Relaxed point defects in YAl3N4 (Cm)

Each is one defect in a periodic cell, named by the atoms that it adds and removes. Nearby atoms may have rearranged, and its site needn't be the most stable one. Unless it was free, the lattice is the bulk crystal's, which may come from another functional.

One interstitial Ni atom (Al24N32NiY8), relaxed in r2SCAN with the lattice free:
65
Lattice="2.6467 -6.5452 -5.0237 -2.7978 -6.5626 4.9652 -1.2833 -0.1017 -20.1043" pbc="T T T"
N 0.106 -6.732 -21.644
Y -1.319 -9.99 -20.126
N -1.144 -5.076 -18.871
N -1.434 -11.636 -18.809
N -1.254 -8.283 -18.846
N -1.233 -1.86 -18.803
N 1.591 -6.72 -18.584
Al 0.461 -8.356 -18.097
Al 0.569 -5.083 -18.064
Al -2.699 -8.314 -17.71
N -2.558 -6.677 -16.814
N -2.545 -3.456 -16.788
N -2.639 -9.946 -16.701
N -0.061 -8.373 -16.219
N -0.005 -5.099 -16.22
Al -0.944 -3.459 -15.754
Al -0.997 -9.976 -15.674
Al -0.983 -6.709 -15.712
Y -3.973 -6.719 -15.126
N -1.644 -6.756 -13.91
N -1.596 -3.467 -13.922
N -1.2 -9.974 -13.638
Al -2.288 -8.368 -13.123
Al -2.387 -5.196 -13.067
Ni -0.261 -4.168 -12.892
Al 1.467 -6.587 -12.279
N 0.889 -8.232 -11.622
N 1.02 -4.887 -11.611
N -2.788 -8.385 -11.223
N -2.828 -5.131 -11.153
Al -3.696 -6.753 -10.633
Y -0.806 -8.146 -10.189
Y -0.782 -4.878 -10.237
Y -0.704 -1.631 -10.205
Y -0.894 -11.414 -10.093
N -0.31 -9.735 -8.854
N -0.497 -6.502 -8.813
N -0.483 -3.266 -8.803
Al 1.213 -6.543 -7.996
Al -1.992 -3.306 -7.657
Al -1.982 -6.529 -7.641
Al -1.183 -9.671 -7.257
N -1.87 -4.906 -6.606
N -1.717 -8.047 -6.542
N 0.494 -9.799 -6.195
N 0.756 -6.51 -6.116
N 0.75 -3.308 -6.105
Al -0.188 -4.917 -5.622
Al -0.298 -11.466 -5.489
Al -0.181 -8.022 -5.478
Al -0.177 -1.777 -5.512
N -3.092 -6.574 -3.862
N -0.546 -11.474 -3.6
N -0.375 -1.64 -3.552
N -0.488 -8.19 -3.548
N -0.438 -4.938 -3.536
Al -1.414 -6.554 -3.085
Al -1.296 -3.273 -3.07
Al -1.571 -9.834 -3.016
Al 1.267 -8.241 -2.583
Al 1.278 -4.964 -2.523
N -2.244 -6.598 -1.215
Y -0.245 -6.602 -0.088
Y -0.162 -3.323 -0.07
Al -1.364 -4.959 2.374
